Relaxed structures: Fd-3m ZnRh2O4(110) on P-4m2 InGaAs2(100) [zincblende (110)]

1 cell of ZnRh2O4(110) on 2 of InGaAs2(100), with [1-10] along [001]; the film is strained by −1.4% and −2.9% in the plane and +2.5% along its normal. The learned potential PET-MAD placed the film on the substrate, for up to three pairs of terminations. DFT then relaxed up to 6 Å on each side of the interface, with the rest of the substrate held and the rest of the film rigid, and the same atoms of each slab alone.

The strained slab of Fd-3m ZnRh2O4(110) alone (64 O, 32 Rh and 16 Zn atoms), relaxed in r2SCAN+rVV10:
112
Lattice="0 5.929 0 -8.2574 0 0 0 0 38.4" pbc="T T F"
O -0.036 4.486 6.938
O -3.688 4.673 6.895
Rh -1.938 4.172 7.217
Zn -7.802 0.395 7.448
Rh -0.036 2.817 8.192
Rh -3.995 0.009 8.327
O -2.065 2.619 8.291
O -1.995 5.825 8.26
O -6.095 0.058 8.473
O -6.34 2.977 8.524
O -8.24 1.652 9.849
Rh -6.219 4.467 9.847
O -4.154 4.63 9.823
O -4.197 1.364 9.908
Rh -6.2 1.511 9.882
Zn -3.092 2.957 9.93
Zn -1.055 0.018 9.996
O -8.2 4.409 10.007
O -6.153 0.016 11.299
O -6.259 2.999 11.287
Rh -4.151 0.003 11.418
Rh -0.017 2.989 11.414
O -2.135 0.005 11.589
O -2.05 2.968 11.575
Zn -7.221 0.001 12.965
O -4.111 1.335 12.965
Rh -2.089 1.479 12.966
O -0.069 1.623 12.967
Zn -5.215 2.958 12.966
O -0.062 4.303 12.965
Rh -2.089 4.445 12.964
O -4.117 4.582 12.964
O -2.05 2.962 14.367
O -2.129 5.928 14.368
Rh -0.027 2.962 14.506
Rh -4.154 5.924 14.507
O -6.26 2.964 14.643
O -6.178 5.924 14.645
O -4.19 1.339 16.046
Rh -6.218 1.48 16.046
O -8.246 1.618 16.046
Zn -3.092 2.965 16.046
O -8.24 4.299 16.047
Rh -6.218 4.444 16.047
O -4.197 4.588 16.048
Zn -1.086 5.922 16.047
O -6.258 2.964 17.45
O -6.178 5.927 17.448
Rh -0.025 2.959 17.588
Rh -4.155 5.927 17.587
O -2.049 2.96 17.727
O -2.131 5.928 17.724
Zn -7.221 0.001 19.127
O -4.111 1.335 19.128
Rh -2.089 1.479 19.128
O -0.069 1.623 19.129
Zn -5.215 2.958 19.128
O -0.062 4.303 19.127
Rh -2.089 4.445 19.127
O -4.117 4.582 19.127
O -2.05 2.962 20.53
O -2.129 5.928 20.531
Rh -0.027 2.962 20.669
Rh -4.154 5.924 20.669
O -6.26 2.964 20.805
O -6.178 5.924 20.808
O -4.19 1.339 22.209
Rh -6.218 1.48 22.208
O -8.246 1.618 22.208
Zn -3.092 2.965 22.209
O -8.24 4.299 22.209
Rh -6.218 4.444 22.21
O -4.197 4.588 22.211
Zn -1.086 5.922 22.209
O -6.258 2.964 23.612
O -6.178 5.927 23.611
Rh -4.155 5.927 23.75
Rh -0.025 2.959 23.75
O -2.049 2.96 23.889
O -2.131 5.928 23.886
Zn -7.221 0.001 25.29
O -4.111 1.335 25.29
Rh -2.089 1.479 25.291
O -0.069 1.623 25.292
Zn -5.215 2.958 25.291
O -0.062 4.303 25.29
Rh -2.089 4.445 25.289
O -4.117 4.582 25.289
O -2.121 0.002 26.693
O -2.061 2.958 26.688
Rh -0.032 2.985 26.824
Rh -4.147 5.902 26.823
O -6.277 2.974 26.945
O -6.167 5.907 26.971
O -8.244 4.362 28.326
O -4.176 4.518 28.318
Zn -1.096 0.032 28.416
O -4.206 1.249 28.412
Rh -6.23 1.466 28.355
O -8.242 1.694 28.386
Zn -3.059 2.9 28.39
Rh -6.215 4.451 28.362
O -6.098 5.928 29.746
O -6.365 2.97 29.782
Rh -0.158 3.01 29.906
Rh -4.048 5.81 29.893
O -2.16 2.903 30.102
O -2.071 5.88 30.098
Zn -5.436 1.975 31.008
Rh -2.039 1.416 31.389
O -0.204 1.92 31.445
O -4.043 0.983 31.577

The interface (24 As, 12 Ga, 12 In, 64 O, 32 Rh and 16 Zn atoms), relaxed in r2SCAN+rVV10:
160
Lattice="0 5.929 0 -8.2574 0 0 0 0 61.44" pbc="T T F"
As -6.199 4.101 6.674
As -2.07 4.101 6.674
In -4.135 5.509 7.312
In -0.006 5.509 7.312
As -4.128 1.605 8.92
As 0 1.605 8.92
Ga -6.192 2.978 8.874
Ga -2.063 2.978 8.874
As -6.192 4.307 10.989
As -2.064 4.307 10.989
In -8.256 5.923 11.012
In -4.128 5.923 11.012
As -4.129 1.602 13.062
As 0 1.602 13.062
Ga -6.193 2.965 13.062
Ga -2.064 2.965 13.062
In -4.129 0 15.126
In 0 0 15.126
As -6.193 4.327 15.126
As -2.064 4.327 15.126
As -4.129 1.602 17.19
As 0 1.602 17.19
Ga -6.193 2.965 17.19
Ga -2.064 2.965 17.19
In -4.129 0 19.255
In 0 0 19.255
As -6.193 4.327 19.255
As -2.064 4.327 19.255
As -4.129 1.602 21.319
As 0 1.602 21.319
Ga -6.193 2.965 21.319
Ga -2.064 2.965 21.319
In -4.129 0 23.383
In 0 0 23.383
As -6.193 4.327 23.383
As -2.064 4.327 23.383
As -0.009 1.727 25.324
Ga -6.097 2.929 25.389
Ga -2.199 2.882 25.404
As -4.179 1.416 25.622
In -8.111 5.923 27.191
As -2.115 4.592 27.332
As -6.361 4.109 27.528
In -4.381 5.717 28.023
Ga -2.311 2.749 28.854
As -0.545 1.264 29.387
As -4.479 1.953 29.538
Ga -6.861 3.019 29.834
Rh -1.707 4.984 30.052
O -3.832 5.022 30.18
O -8.01 4.465 30.252
Rh -4.087 0.571 31.54
O -6.092 0.721 31.644
O -6.121 3.391 31.643
Rh -4.096 3.45 31.571
O -2.085 3.57 31.638
O -2.05 0.292 31.703
Zn -1.017 1.96 31.766
Zn -7.124 5.097 31.851
O -4.173 2.009 32.984
O -4.081 4.939 32.997
Rh -6.175 2.007 33.146
Rh -2.069 4.915 33.185
O -8.197 1.989 33.347
O -0.053 4.954 33.376
O -2.044 0.351 34.711
Rh -0.004 0.506 34.735
O -6.224 0.659 34.7
Zn -3.154 1.976 34.711
O -6.233 3.344 34.736
Rh -0.002 3.468 34.742
O -2.041 3.583 34.743
Zn -5.121 4.954 34.691
O -8.226 1.987 36.122
O -0.048 4.953 36.123
Rh -6.204 1.987 36.261
Rh -2.073 4.949 36.261
O -4.179 1.989 36.397
O -4.097 4.949 36.4
O -2.11 0.364 37.801
Rh -4.138 0.505 37.8
O -6.165 0.643 37.8
Zn -1.012 1.99 37.801
O -6.159 3.324 37.801
Rh -4.138 3.469 37.802
O -2.117 3.613 37.803
Zn -7.263 4.947 37.801
O -4.177 1.989 39.204
O -4.098 4.952 39.203
Rh -6.202 1.984 39.342
Rh -2.075 4.952 39.342
O -8.226 1.985 39.481
O -0.051 4.953 39.478
O -2.03 0.36 40.882
Rh -0.009 0.504 40.883
O -6.245 0.648 40.884
Zn -3.134 1.983 40.883
O -6.238 3.328 40.882
Rh -0.009 3.47 40.881
O -2.037 3.607 40.882
Zn -5.14 4.955 40.882
O -8.226 1.987 42.284
O -0.048 4.953 42.285
Rh -6.204 1.987 42.423
Rh -2.073 4.949 42.423
O -4.179 1.989 42.559
O -4.097 4.949 42.562
O -2.11 0.364 43.963
Rh -4.138 0.505 43.963
O -6.165 0.643 43.963
Zn -1.012 1.99 43.963
O -6.159 3.324 43.964
Rh -4.138 3.469 43.964
O -2.117 3.613 43.965
Zn -7.263 4.947 43.964
O -4.177 1.989 45.367
O -4.098 4.952 45.365
Rh -6.202 1.984 45.505
Rh -2.075 4.952 45.504
O -8.226 1.985 45.644
O -0.051 4.953 45.641
O -2.03 0.36 47.045
Rh -0.009 0.504 47.045
O -6.245 0.648 47.046
Zn -3.134 1.983 47.045
O -6.238 3.328 47.044
Rh -0.009 3.47 47.044
O -2.037 3.607 47.044
Zn -5.14 4.955 47.044
O -8.226 1.987 48.447
O -0.048 4.953 48.448
Rh -6.204 1.987 48.586
Rh -2.073 4.949 48.586
O -4.179 1.989 48.722
O -4.097 4.949 48.725
O -2.113 0.368 50.109
Rh -4.131 0.515 50.116
O -6.168 0.651 50.139
Zn -1.026 1.985 50.141
O -6.167 3.326 50.139
Rh -4.129 3.459 50.118
O -2.112 3.603 50.112
Zn -7.294 4.951 50.118
O -4.183 1.987 51.517
O -4.079 4.953 51.493
Rh -6.205 1.988 51.666
Rh -2.071 4.953 51.684
O -8.201 1.991 51.798
O -0.06 4.956 51.794
Zn -5.283 4.952 52.922
O -1.975 0.386 53.114
O -1.981 3.592 53.115
Rh -0.035 0.474 53.234
O -6.236 0.638 53.234
O -6.241 3.341 53.236
Rh -0.041 3.509 53.235
Zn -3.025 1.986 53.306
O -8.09 1.992 54.517
Rh -5.966 1.988 54.661
O -4.138 1.979 54.841

The strained slab of Fd-3m ZnRh2O4(110) alone (64 O, 32 Rh and 16 Zn atoms), relaxed in r2SCAN+rVV10:
112
Lattice="0 5.929 0 -8.2574 0 0 0 0 38.4" pbc="T T F"
O -0.047 4.979 6.779
Rh -1.871 4.978 6.968
O -3.99 4.978 7.089
Zn -7.225 4.978 8.339
O -2.167 0.398 8.399
Rh -4.236 0.532 8.406
Rh -4.236 3.495 8.406
O -2.166 3.629 8.398
O -6.169 0.653 8.518
O -6.169 3.375 8.518
Zn -1.233 2.013 8.69
O -4.268 2.014 9.832
O -4.099 4.978 9.827
Rh -6.266 2.014 9.922
Rh -2.106 4.977 9.956
O -0.023 2.014 10.124
O -0.094 4.978 10.104
O -2.088 0.391 11.489
Rh -0.051 0.523 11.505
O -6.286 0.669 11.506
Zn -3.221 2.012 11.497
O -6.286 3.359 11.507
Rh -0.051 3.504 11.505
O -2.088 3.632 11.488
Zn -5.204 4.978 11.49
O -0.015 2.013 12.899
O -0.095 4.979 12.9
Rh -6.25 2.014 13.037
Rh -2.119 4.975 13.038
O -4.226 2.015 13.174
O -4.143 4.975 13.177
O -2.156 0.39 14.578
Rh -4.184 0.532 14.577
O -6.212 0.669 14.577
Zn -1.058 2.016 14.578
O -6.205 3.35 14.578
Rh -4.184 3.495 14.578
O -2.163 3.639 14.58
Zn -7.309 4.973 14.578
O -4.223 2.015 15.981
O -4.144 4.978 15.98
Rh -6.248 2.01 16.119
Rh -2.121 4.978 16.119
O -0.015 2.011 16.258
O -0.097 4.979 16.255
O -2.077 0.386 17.659
Rh -0.055 0.53 17.66
O -6.292 0.674 17.661
Zn -3.18 2.009 17.66
O -6.285 3.354 17.659
Rh -0.055 3.496 17.658
O -2.083 3.633 17.658
Zn -5.186 4.981 17.659
O -0.015 2.013 19.061
O -0.095 4.979 19.062
Rh -6.25 2.014 19.2
Rh -2.119 4.975 19.201
O -4.226 2.015 19.336
O -4.143 4.975 19.339
O -2.156 0.39 20.74
Rh -4.184 0.532 20.74
O -6.212 0.669 20.74
Zn -1.058 2.016 20.74
O -6.205 3.35 20.741
Rh -4.184 3.495 20.741
O -2.163 3.639 20.742
Zn -7.309 4.973 20.741
O -4.223 2.015 22.144
O -4.144 4.978 22.142
Rh -6.248 2.01 22.282
Rh -2.121 4.978 22.281
O -0.015 2.011 22.421
O -0.097 4.979 22.418
O -2.077 0.386 23.822
Rh -0.055 0.53 23.822
O -6.292 0.674 23.823
Zn -3.18 2.009 23.822
O -6.285 3.354 23.821
Rh -0.055 3.496 23.821
O -2.083 3.633 23.821
Zn -5.186 4.981 23.821
O -0.015 2.013 25.224
O -0.095 4.979 25.225
Rh -6.25 2.014 25.363
Rh -2.119 4.975 25.363
O -4.226 2.015 25.499
O -4.143 4.975 25.502
O -2.159 0.395 26.886
Rh -4.178 0.541 26.893
O -6.214 0.677 26.916
Zn -1.072 2.011 26.918
O -6.213 3.352 26.916
Rh -4.176 3.485 26.895
O -2.158 3.629 26.889
Zn -7.34 4.978 26.895
O -4.229 2.013 28.294
O -4.125 4.979 28.27
Rh -6.252 2.014 28.443
Rh -2.117 4.979 28.461
O -8.247 2.017 28.575
O -0.106 4.982 28.571
Zn -5.329 4.979 29.699
O -2.022 0.412 29.891
O -2.028 3.619 29.892
Rh -0.082 0.5 30.011
O -6.282 0.664 30.011
O -6.287 3.367 30.012
Rh -0.088 3.535 30.012
Zn -3.072 2.013 30.083
O -8.136 2.018 31.294
Rh -6.013 2.014 31.438
O -4.184 2.005 31.618

The interface (24 As, 12 Ga, 12 In, 64 O, 32 Rh and 16 Zn atoms), relaxed in r2SCAN+rVV10:
160
Lattice="0 5.929 0 -8.2574 0 0 0 0 64" pbc="T T F"
As -4.133 1.472 7.772
As -0.004 1.472 7.772
Ga -6.197 2.571 8.541
Ga -2.068 2.571 8.541
In -8.256 0.029 10.007
In -4.128 0.029 10.007
As -6.194 4.346 10.201
As -2.065 4.346 10.201
As -8.255 1.565 12.177
As -4.127 1.565 12.177
Ga -6.191 2.944 12.243
Ga -2.063 2.944 12.243
In -4.129 0 14.279
In 0 0 14.279
As -6.193 4.327 14.279
As -2.064 4.327 14.279
As -4.129 1.602 16.343
As 0 1.602 16.343
Ga -6.193 2.965 16.343
Ga -2.064 2.965 16.343
In -4.129 0 18.407
In 0 0 18.407
As -6.193 4.327 18.407
As -2.064 4.327 18.407
As -4.129 1.602 20.472
As 0 1.602 20.472
Ga -6.193 2.965 20.472
Ga -2.064 2.965 20.472
In -4.129 0 22.536
In 0 0 22.536
As -6.193 4.327 22.536
As -2.064 4.327 22.536
As -4.129 1.602 24.6
As 0 1.602 24.6
Ga -6.193 2.965 24.6
Ga -2.064 2.965 24.6
As -6.192 4.378 26.622
In -0.04 5.897 26.648
As -2.067 4.258 26.687
In -4.059 5.912 26.656
Ga -6.295 2.923 28.588
As -0.06 1.552 28.718
As -4.286 1.553 28.752
Ga -2.081 2.935 28.784
As -2.146 4.778 30.582
Rh -3.612 2.751 30.837
As -5.804 3.955 30.751
In -4.515 0.189 31.09
In -8.04 0.619 31.156
O -6.176 1.319 31.668
O -1.752 1.48 31.674
Zn -1.309 3.285 32.229
O -3.973 2.853 32.826
Rh -5.955 2.858 32.894
Rh -1.963 5.829 32.979
O -3.922 5.887 33.031
O -7.981 2.858 33.195
O -8.167 5.835 33.179
Zn -3.053 2.827 34.529
O -6.037 4.205 34.531
O -1.871 4.441 34.532
O -1.864 1.229 34.566
Rh -8.084 1.383 34.572
O -6.072 1.549 34.577
Rh -8.059 4.347 34.569
Zn -4.987 5.846 34.583
O -8.035 2.874 35.968
O -8.14 5.824 35.962
Rh -6.015 2.871 36.086
Rh -1.905 5.816 36.091
O -3.996 2.861 36.237
O -3.925 5.827 36.255
O -1.931 1.24 37.634
Rh -3.958 1.381 37.634
O -5.986 1.519 37.634
Zn -0.832 2.866 37.634
O -5.98 4.2 37.635
Rh -3.958 4.345 37.635
O -1.938 4.489 37.636
Zn -7.083 5.823 37.635
O -3.998 2.865 39.038
O -3.918 5.827 39.037
Rh -6.022 2.86 39.176
Rh -1.896 5.828 39.176
O -8.046 2.861 39.315
O -8.129 5.829 39.312
O -1.851 1.236 40.716
Rh -8.087 1.38 40.717
O -6.066 1.524 40.718
Zn -2.955 2.859 40.717
O -6.059 4.204 40.716
Rh -8.087 4.346 40.715
O -1.857 4.483 40.715
Zn -4.961 5.83 40.716
O -8.047 2.863 42.118
O -8.127 5.829 42.119
Rh -6.024 2.863 42.257
Rh -1.894 5.825 42.257
O -4 2.865 42.393
O -3.918 5.825 42.396
O -1.931 1.24 43.797
Rh -3.958 1.381 43.796
O -5.986 1.519 43.797
Zn -0.832 2.866 43.797
O -5.98 4.2 43.797
Rh -3.958 4.345 43.798
O -1.938 4.489 43.799
Zn -7.083 5.823 43.798
O -3.998 2.865 45.2
O -3.918 5.827 45.199
Rh -6.022 2.86 45.339
Rh -1.896 5.828 45.338
O -8.046 2.861 45.477
O -8.129 5.829 45.474
O -1.851 1.236 46.879
Rh -8.087 1.38 46.879
O -6.066 1.524 46.88
Zn -2.955 2.859 46.879
O -6.059 4.204 46.878
Rh -8.087 4.346 46.878
O -1.857 4.483 46.878
Zn -4.961 5.83 46.878
O -8.047 2.863 48.28
O -8.127 5.829 48.282
Rh -6.024 2.863 48.419
Rh -1.894 5.825 48.42
O -4 2.865 48.556
O -3.918 5.825 48.559
O -1.931 1.24 49.959
Rh -3.958 1.381 49.959
O -5.986 1.519 49.959
Zn -0.832 2.866 49.959
O -5.98 4.2 49.96
Rh -3.958 4.345 49.96
O -1.938 4.489 49.961
Zn -7.083 5.823 49.96
O -3.99 2.868 51.362
O -3.93 5.824 51.357
Rh -6.016 2.838 51.493
Rh -1.901 5.85 51.494
O -8.036 2.844 51.641
O -8.146 5.84 51.614
O -1.856 1.298 52.995
Rh -8.084 1.387 53.032
O -6.045 1.454 52.988
Rh -8.099 4.331 53.024
Zn -2.965 2.897 53.086
O -6.075 4.114 53.081
O -1.854 4.559 53.055
Zn -4.928 5.765 53.059
O -7.967 2.864 54.416
O -8.234 5.836 54.452
Rh -5.917 2.747 54.562
Rh -2.027 5.875 54.575
O -3.94 2.816 54.767
O -4.029 5.768 54.771
Zn -7.305 4.841 55.678
Rh -3.908 4.282 56.058
O -2.073 4.786 56.114
O -5.912 3.849 56.247
